Relaxed surfaces of In2SiSe (I-42d)

Miller indices refer to the conventional cell with roughly a = 6.1 Å, c = 12.4 Å. A slab's termination, or an adsorbate's site, needn't be the most stable one. Unless it was free, the lattice is the bulk crystal's, which may come from another functional.

A (110) slab (12 In, 6 Se and 6 Si atoms), relaxed in r2SCAN+rVV10:
24
Lattice="7.5298 0 0 -2.62 7.0593 0 0 0 25.3152" pbc="T T F"
Si -1.212 3.313 6.761
Se 3.752 0.09 7.306
In -1.061 5.723 7.692
In 4.057 2.745 7.854
In -0.046 2.781 9.062
Se 7.475 0.04 9.37
Si 2.341 3.622 9.522
In 2.271 6.187 9.552
Se 6.114 3.572 11.445
Si 3.694 0.072 11.616
In 3.51 2.632 11.594
In -1.354 6.295 11.686
In 2.411 6.295 13.629
Si 7.459 0.072 13.699
In -0.255 2.632 13.721
Se 2.349 3.572 13.87
Si 6.106 3.622 15.793
In -1.494 6.187 15.763
Se 3.71 0.04 15.945
In 3.719 2.781 16.253
In 0.292 2.745 17.461
In 2.704 5.723 17.623
Se -0.013 0.09 18.009
Si 2.553 3.313 18.554

A (102) slab (20 In, 10 Se and 10 Si atoms), relaxed in r2SCAN+rVV10:
40
Lattice="6.0803 0 0 0 17.3416 0 0 0 23.2381" pbc="T T F"
Si 3.315 6.491 6.772
Si 3.224 10.908 6.753
Se 3.019 2.138 7.323
Se 3.003 15.185 7.28
In 2.063 8.716 7.483
In 1.91 4.572 7.726
In 1.739 12.745 7.76
In 1.691 17.297 7.989
In 4.41 10.917 9.085
In 4.232 6.57 9.239
Se 6.008 8.673 9.321
Si 5.928 12.966 9.447
Se 5.957 4.34 9.475
In 4.559 15.123 9.482
Si 5.847 17.335 9.613
In 4.421 2.112 9.661
Si 2.946 6.551 11.479
Se 2.926 10.881 11.539
In 1.386 0.137 11.636
In 1.59 4.371 11.619
In 1.386 8.605 11.603
In 1.225 13.042 11.619
Se 2.926 15.203 11.699
Si 2.946 2.192 11.759
In 4.421 6.631 13.577
Si 5.847 8.749 13.625
Se 5.957 4.402 13.763
In 4.559 10.961 13.756
Si 5.928 13.118 13.791
Se 6.008 0.069 13.917
In 4.232 2.172 13.999
In 4.41 15.167 14.153
In 1.691 8.787 15.25
In 1.91 4.17 15.512
In 1.739 13.339 15.478
In 2.063 0.026 15.755
Se 3.019 6.605 15.915
Se 3.003 10.899 15.958
Si 3.315 2.252 16.466
Si 3.224 15.176 16.485

A (211) slab (16 In, 8 Se and 8 Si atoms), relaxed in r2SCAN+rVV10 with the first 13 atoms held:
32
Lattice="7.5298 0 0 0.1651 11.4285 0 0 0 24.4909" pbc="T T F"
In 0.188 7.229 10.228
Se 1.31 2.462 10.49
In 6.279 3.323 10.962
Se 0.165 9.811 11.154
In 5.134 10.757 11.416
Si 6.385 5.732 11.818
In 3.953 6.506 12.009
Si 5.075 1.653 12.481
In 2.643 2.342 12.883
Se 3.93 9.002 13.145
In 1.369 9.863 13.617
Se 2.62 4.923 13.809
In 7.589 5.87 14.071
Si 7.477 10.448 7.008
Se 6.701 8.253 7.81
In 5.433 0.53 7.988
Se 5.284 3.189 8.371
In 4.202 8.363 8.656
Si 3.735 10.763 9.232
In 1.239 11.294 9.167
In 3.045 4.098 9.343
Si 2.667 6.593 9.716
Si 1.362 0.858 14.575
In 6.452 1.649 14.684
Si 7.558 8.235 15.119
Se 6.613 4.088 15.809
In 5.08 8.829 15.77
In 3.181 1.849 16.194
In 4.039 4.727 16.291
Se 5.135 0.066 16.5
In 1.915 7.68 16.692
Si 4.147 7.075 17.618

A (101) slab (24 In, 12 Se and 12 Si atoms), relaxed in r2SCAN+rVV10 with the first 24 atoms held:
48
Lattice="7.5298 0 0 -2.62 11.1254 0 0 0 30.7085" pbc="T T F"
Se 3.765 4.985 11.8
Se -1.31 10.547 11.8
In -0.023 1.672 12.626
In 2.431 7.235 12.626
Si 5.075 1.083 13.164
Si 0 6.646 13.164
In 3.741 3.158 13.846
In -1.333 8.721 13.846
Si 1.31 2.745 14.528
Si 3.765 8.308 14.528
In 0.106 4.938 15.067
In 2.561 10.5 15.067
Se 5.075 4.406 15.892
Se 0 9.969 15.892
In 1.416 1.212 16.574
In 3.871 6.774 16.574
Se 6.385 0.505 17.256
Se 1.31 6.068 17.256
In 5.051 2.755 18.082
In -0.023 8.318 18.082
Si 2.62 2.167 18.621
Si 5.075 7.729 18.621
In 1.287 4.242 19.303
In 3.741 9.804 19.303
Si 4.777 10.754 7.281
Si 3.707 6.066 7.692
In 2.108 0.547 7.899
In 1.197 6.998 8.505
In 6.476 1.58 8.684
Si 5.772 6.879 8.879
Si 3.93 1.758 9.12
In 2.882 4.143 9.391
In 4.971 9.298 9.523
Se 0.184 3.317 10.358
Se 2.33 8.879 10.422
In -1.221 5.677 11.106
In 3.845 0.121 11.155
Si 1.273 9.529 19.939
Si 6.36 3.917 19.983
In 5.011 6.038 20.567
In 2.685 0.571 20.65
Se 2.519 5.417 21.433
Se -2.488 11.051 21.389
In 1.021 7.574 21.544
In 5.921 1.972 21.559
Se -1.227 7.017 22.749
Se 3.932 1.203 22.869
In 4.039 8.732 22.867
